Relaxed structures from a DFT study of perovskite SrTiO3 with 2 N for O and 1 O vacancy in 8 formula units; lowest arrangement found, stress-free

They can include metastable forms, forms that only their symmetry keeps from distorting, and reference structures, such as a clean host or a free molecule. Many lattices were held, and may come from another functional. Learned potentials proposed many of the starting structures, and made any amorphous part.

A crystal, started in the perovskite structure (Sr8Ti8N2O21), loosely relaxed in PBEsol with the lattice free:
{"group": "Pmm2", "cell": {"a": 7.766, "b": 7.788, "c": 7.852}, "sites": [["N", "1b", 0, 0.5, 0.9986], ["N", "1d", 0.5, 0.5, 0.9988], ["O", "1a", 0, 0, 0.4971], ["O", "1a", 0, 0, 0.9979], ["O", "1b", 0, 0.5, 0.4964], ["O", "1c", 0.5, 0, 0.4974], ["O", "1c", 0.5, 0, 0.9947], ["O", "2e", 0.2502, 0, 0.7489], ["O", "2e", 0.2506, 0, 0.2439], ["O", "2f", 0.2568, 0.5, 0.7226], ["O", "2f", 0.2573, 0.5, 0.2748], ["O", "2g", 0, 0.2469, 0.7461], ["O", "2g", 0, 0.2474, 0.249], ["O", "2h", 0.5, 0.2532, 0.7259], ["O", "2h", 0.5, 0.2536, 0.2683], ["Sr", "4i", 0.239, 0.2478, 0.5032], ["Sr", "4i", 0.2426, 0.2444, 0.0033], ["Ti", "1a", 0, 0, 0.2535], ["Ti", "1a", 0, 0, 0.7536], ["Ti", "1b", 0, 0.5, 0.2532], ["Ti", "1b", 0, 0.5, 0.7601], ["Ti", "1c", 0.5, 0, 0.263], ["Ti", "1c", 0.5, 0, 0.7523], ["Ti", "1d", 0.5, 0.5, 0.229], ["Ti", "1d", 0.5, 0.5, 0.7692]]}

A crystal, started in the perovskite structure (Sr8Ti8N2O21), loosely relaxed in PBEsol with the lattice free:
{"group": "P-4m2", "cell": {"a": 7.776, "c": 7.852}, "sites": [["N", "1b", 0.5, 0.5, 0], ["N", "1d", 0, 0, 0.5], ["O", "1a", 0, 0, 0], ["O", "2g", 0, 0.5, 0.4995], ["O", "2g", 0, 0.5, 0.9992], ["O", "4j", 0, 0.2526, 0.7547], ["O", "4j", 0, 0.2528, 0.2444], ["O", "4k", 0.2546, 0.5, 0.7263], ["O", "4k", 0.2548, 0.5, 0.273], ["Sr", "4h", 0.2392, 0.2392, 0], ["Sr", "4i", 0.2431, 0.2431, 0.5], ["Ti", "2e", 0, 0, 0.2579], ["Ti", "2f", 0.5, 0.5, 0.2291], ["Ti", "2g", 0, 0.5, 0.2556], ["Ti", "2g", 0, 0.5, 0.7474]]}

A crystal, started in the perovskite structure (Sr8Ti8N2O21), loosely relaxed in PBEsol with the lattice free:
{"group": "P4", "cell": {"a": 7.77, "c": 7.874}, "sites": [["N", "1a", 0, 0, 0.5065], ["N", "1b", 0.5, 0.5, 0.5059], ["O", "1b", 0.5, 0.5, 0.0083], ["O", "2c", 0, 0.5, 0.007], ["O", "2c", 0, 0.5, 0.5088], ["O", "4d", 0.0134, 0.2456, 0.7788], ["O", "4d", 0.0194, 0.7549, 0.2358], ["O", "4d", 0.247, 0.4819, 0.2566], ["O", "4d", 0.2474, 0.5132, 0.7579], ["Sr", "4d", 0.2557, 0.7427, 0.5025], ["Sr", "4d", 0.261, 0.2614, 0.0022], ["Ti", "1a", 0, 0, 0.2768], ["Ti", "1a", 0, 0, 0.7356], ["Ti", "1b", 0.5, 0.5, 0.2623], ["Ti", "1b", 0.5, 0.5, 0.7426], ["Ti", "2c", 0, 0.5, 0.2435], ["Ti", "2c", 0, 0.5, 0.7541]]}

A crystal, started in the perovskite structure (2 N, 21 O, 8 Sr and 8 Ti atoms), relaxed in PBEsol with the lattice free:
39
Lattice="7.8173 -0.005 0.0018 -0.005 7.8057 0.0025 0.0017 0.0025 7.781" pbc="T T T"
O 5.891 1.776 0.004
O 5.857 6.137 0.035
O 1.937 7.777 1.843
Ti 5.853 2.11 1.936
N 5.782 3.931 1.855
Ti 5.836 5.712 1.937
O 7.799 5.953 1.925
O 4.028 1.63 1.952
N 7.793 1.791 1.978
Ti 1.809 1.933 1.957
O 2.036 3.908 2.028
Ti 1.933 5.911 1.954
O 3.954 6.059 1.983
Sr 3.846 0.025 3.927
O 2.027 1.882 3.914
O 5.857 1.943 3.901
Sr 3.84 3.882 3.909
Sr 7.815 3.902 3.927
O 1.942 5.933 3.897
O 5.918 5.99 3.865
Sr 0.041 0.019 3.966
O 1.927 3.921 5.747
O 5.844 0.029 5.764
Ti 5.83 1.927 5.844
O 0.027 1.954 5.827
Ti 1.937 1.969 5.841
O 3.928 5.815 5.817
Ti 1.92 5.854 5.847
O 2.007 0.01 5.912
O 3.929 2.039 5.863
O 5.93 3.951 5.918
O 0.019 5.903 5.871
Ti 5.822 5.889 5.852
Sr 0.04 0.027 7.736
Sr 3.846 0.037 7.775
O 1.991 2.057 7.769
Sr 0.025 3.9 7.75
Sr 3.826 3.89 7.761
O 1.997 5.755 7.778

A crystal, started in the perovskite structure (Sr8Ti8N2O21), relaxed in r2SCAN+rVV10 with the lattice free:
{"group": "Pm", "cell": {"a": 7.821, "b": 7.801, "c": 7.824, "beta": 90.05}, "sites": [["N", "1a", 0.4958, 0, 0.2583], ["N", "1a", 0.7703, 0, 0.0029], ["O", "1a", 0.0036, 0, 0.7502], ["O", "1a", 0.2249, 0, 0.4942], ["O", "1a", 0.2349, 0, 0.0021], ["O", "1a", 0.4988, 0, 0.7408], ["O", "1a", 0.7885, 0, 0.4847], ["O", "1b", 0.2469, 0.5, 0.9977], ["O", "1b", 0.2522, 0.5, 0.4977], ["O", "1b", 0.4939, 0.5, 0.2447], ["O", "1b", 0.4978, 0.5, 0.7509], ["O", "1b", 0.742, 0.5, 0.4976], ["O", "1b", 0.7474, 0.5, 0.9968], ["O", "1b", 0.9965, 0.5, 0.25], ["O", "1b", 0.9989, 0.5, 0.7463], ["O", "2c", 0.2231, 0.2461, 0.2474], ["O", "2c", 0.2514, 0.2507, 0.7484], ["O", "2c", 0.7474, 0.2525, 0.7434], ["O", "2c", 0.7622, 0.2506, 0.249], ["Sr", "2c", 0.4998, 0.2547, 0.9975], ["Sr", "2c", 0.502, 0.2523, 0.5091], ["Sr", "2c", 0.9956, 0.2528, 0.5082], ["Sr", "2c", 0.998, 0.2578, 0.9949], ["Ti", "1a", 0.2429, 0, 0.7516], ["Ti", "1a", 0.2684, 0, 0.2525], ["Ti", "1a", 0.729, 0, 0.2505], ["Ti", "1a", 0.7526, 0, 0.7689], ["Ti", "1b", 0.2447, 0.5, 0.2545], ["Ti", "1b", 0.25, 0.5, 0.7532], ["Ti", "1b", 0.7478, 0.5, 0.7519], ["Ti", "1b", 0.7527, 0.5, 0.2537]]}

A crystal, started in the perovskite structure (2 N, 21 O, 8 Sr and 8 Ti atoms), relaxed in LDA with the lattice free:
39
Lattice="7.7409 -0.0071 0.0034 -0.0071 7.7284 0.0032 0.0034 0.0032 7.7111" pbc="T T T"
O 5.823 1.71 0.009
O 5.783 6.098 0.037
N 5.734 3.889 1.802
O 1.917 7.703 1.78
O 3.965 1.627 1.938
Ti 1.808 1.917 1.942
Ti 5.798 2.08 1.916
Ti 5.789 5.658 1.916
Ti 1.928 5.855 1.937
O 7.718 5.902 1.907
N 7.713 1.766 1.972
O 2.013 3.873 2.047
O 3.91 6.003 1.979
O 5.858 5.889 3.836
Sr 0.046 0.02 3.935
Sr 3.819 0.029 3.901
O 2.005 1.826 3.881
O 5.781 1.94 3.868
Sr 3.821 3.846 3.876
Sr 0.003 3.876 3.886
O 1.906 5.913 3.864
O 5.772 0.019 5.685
O 1.894 3.879 5.656
O 0.015 1.927 5.774
Ti 5.79 1.925 5.797
Ti 1.932 1.955 5.789
O 3.881 2.016 5.819
O 3.877 5.742 5.762
O 0.006 5.839 5.83
Ti 1.923 5.8 5.795
Ti 5.787 5.844 5.804
O 1.983 0.007 5.891
O 5.862 3.896 5.9
Sr 0.047 0.028 7.673
Sr 3.816 0.042 7.704
O 1.962 2.077 7.701
Sr 0.041 3.868 7.679
Sr 3.802 3.855 7.687
O 1.975 5.659 7.711
